Relaxed surfaces of Ca2Pb2ZrTi3O12 (P1)

Miller indices refer to the conventional cell with roughly a = 5.5 Å, b = 5.6 Å, c = 7.9 Å, alpha = 90.0°, beta = 90.0°, gamma = 90.0°. A slab's termination, or an adsorbate's site, needn't be the most stable one. Unless it was free, the lattice is the bulk crystal's, which may come from another functional.

A (001) slab (8 Ca, 48 O, 8 Pb, 12 Ti and 4 Zr atoms), relaxed in r2SCAN with the first 40 atoms held:
80
Lattice="5.558 0 0 -0.0289 11.1381 0 0 0 30.9811" pbc="T T F"
O 1.212 1.129 12.809
O 1.198 6.699 12.809
O 1.606 4.042 12.969
O 1.592 9.611 12.969
O 3.85 1.59 13.235
O 3.835 7.159 13.235
Zr 0.011 2.727 13.253
Zr -0.004 8.296 13.253
Ti 2.779 5.503 13.354
Ti 2.764 11.072 13.354
O 4.4 4.507 13.525
O 4.385 10.076 13.525
O 2.415 0.084 15.151
O 2.401 5.653 15.151
O 0.188 2.492 15.266
O 0.174 8.061 15.266
Pb 2.837 2.672 15.352
Pb 2.823 8.241 15.352
Ca 0.049 5.543 15.491
Ca 0.035 11.112 15.491
O 4.202 4.214 16.865
O 4.187 9.783 16.865
O 4.037 1.381 17.009
O 4.022 6.95 17.009
O 1.359 4.076 17.246
O 1.345 9.645 17.246
Ti 0.042 2.648 17.264
Ti 2.849 5.412 17.312
Ti 0.028 8.217 17.264
Ti 2.834 10.981 17.312
O 1.178 1.182 17.483
O 1.163 6.751 17.483
O 5.247 2.921 19.109
O 3.128 5.414 19.105
O 5.232 8.49 19.109
O 3.114 10.983 19.105
Ca 0.05 5.3 19.246
Ca 0.036 10.869 19.246
Pb 2.75 2.518 19.261
Pb 2.736 8.088 19.261
Ca 5.402 11.024 7.623
O 3.184 0.444 7.74
O 4.257 9.349 8.651
O 3.931 3.948 8.827
O 1.222 9.572 8.769
Ti 2.839 10.454 9.022
O 0.271 1.301 9.209
O 4.314 6.693 9.191
Ti 0.012 8.051 9.341
Ti 5.447 3.075 9.379
O 1.266 4.236 9.397
Ti 2.881 5.443 9.448
O 1.468 6.859 9.495
O 3.136 11.066 10.79
O 5.381 8.551 11.08
Pb 2.697 2.451 11.229
O 5.128 3.065 11.179
O 3.163 5.376 11.181
Ca 0.042 5.413 11.349
Pb 2.709 8.138 11.343
Ca 5.494 11.006 11.269
O 1.204 1.081 20.696
O 1.126 6.624 20.771
O 1.585 4.026 20.863
O 1.629 9.483 21.006
Zr 0.015 2.596 21.304
O 4.432 4.475 21.306
Ti 2.805 5.416 21.251
O 3.738 7.198 21.263
Zr 5.515 8.324 21.341
O 4.343 10.025 21.339
O 3.728 1.682 21.396
Ti 2.746 11.005 21.419
Ca 0.248 5.374 22.886
O 2.394 0.056 23.134
O 2.517 5.61 23.057
O 0.566 2.937 23.179
O 0.369 7.695 23.203
Pb 2.609 7.944 23.319
Pb 2.683 2.217 23.547

A (001) slab (4 Ca, 24 O, 4 Pb, 6 Ti and 2 Zr atoms), relaxed in r2SCAN with the first 15 atoms held:
40
Lattice="5.558 0 0 -0.0144 5.5691 0 0 0 29.4518" pbc="T T F"
O 4.037 1.381 11.709
O 1.359 4.076 11.946
Ti 0.042 2.648 11.964
Ti 2.849 5.412 12.012
O 1.178 1.182 12.183
O 5.247 2.921 13.81
O 3.128 5.414 13.806
Ca 0.05 5.3 13.946
Pb 2.75 2.518 13.961
O 1.2 1.068 15.491
O 1.594 3.981 15.65
O 3.837 1.528 15.916
Zr -0.002 2.665 15.934
Ti 2.767 5.442 16.036
O 4.387 4.446 16.206
O 1.41 1.213 7.726
O 1.542 4.082 7.782
Zr 0.054 2.711 8.018
O 4.104 1.299 8.11
Ti 2.698 5.518 8.206
O 4.235 4.238 8.346
Pb 2.875 2.731 9.869
O 2.387 0.021 9.989
O 0.215 2.528 9.996
Ca 5.518 5.564 10.022
O 4.212 4.221 11.632
O 2.422 0.03 17.902
Pb 2.832 2.635 17.947
Ca 0.031 5.536 17.947
O 0.165 2.422 17.992
O 4.361 4.326 19.591
O 3.893 1.501 19.828
Ti 0.017 2.563 19.966
Ti 2.757 5.344 19.967
O 1.558 3.824 20.09
O 1.1 0.997 20.161
Ca 5.414 5.138 21.504
Pb 2.922 2.347 21.831
O 5.174 2.85 21.789
O 3.127 5.475 21.779

A (1-11) slab (6 Ca, 36 O, 6 Pb, 9 Ti and 3 Zr atoms), relaxed in r2SCAN with the first 23 atoms held:
60
Lattice="7.8578 0 0 3.8843 8.8844 0 0 0 25.6893" pbc="T T F"
O 7.8 0.894 11.048
O 5.577 5.078 11.103
O 3.885 1.046 11.278
O 10.219 5.775 11.306
Ti 1.943 1.03 11.353
Ti 5.883 1.055 11.409
O 1.887 2.882 11.766
Pb 7.816 7.334 12.277
Ca 3.947 7.485 12.282
O 6.08 2.58 12.374
O 7.764 4.781 12.677
O 9.872 8.746 12.833
O 1.705 0.418 13.101
O 3.982 4.27 13.116
Zr 9.782 4.615 13.059
Ti 5.845 4.704 13.106
O 5.685 6.482 13.56
Pb 3.762 1.94 14.036
Ca 7.749 1.898 14.087
O 9.741 6.295 14.206
O 1.64 3.347 14.641
O 7.747 8.048 14.587
O 3.832 8.199 14.817
O 3.955 2.401 7.432
O 7.962 2.73 7.555
Ti 5.727 2.889 7.901
Ti 1.931 2.888 7.993
O 6.063 7.906 8.017
O 5.633 4.565 8.265
Pb 0.138 0.092 8.628
Ca 3.846 0.289 8.907
O 2.198 4.37 8.882
O 3.745 6.646 9.083
O 2.021 1.651 9.302
Zr 5.857 6.427 9.296
O 5.645 2.128 9.521
O 7.933 6.117 9.465
Ti 9.829 6.392 9.664
O 9.581 8.205 9.946
Pb 7.62 3.785 10.495
Ca 3.875 3.666 10.628
O 5.828 8.029 10.695
O 6.269 3.949 14.825
Ti 9.791 8.106 14.864
Ti 5.804 8.175 14.914
O 5.724 1.123 15.288
O 2.133 0.884 15.813
Ca 7.835 5.714 16.049
Ti 1.839 2.964 16.439
O 6.038 7.171 16.417
O 3.774 2.833 16.529
Pb 4.291 5.62 16.562
O 9.529 7.656 16.642
O 7.921 2.193 16.695
Zr 5.917 2.832 16.737
Ca 3.975 0.287 17.003
O 9.421 4.504 17.146
O 6.021 4.625 17.503
Pb 7.357 0.099 17.679
O 5.642 1.345 18.117
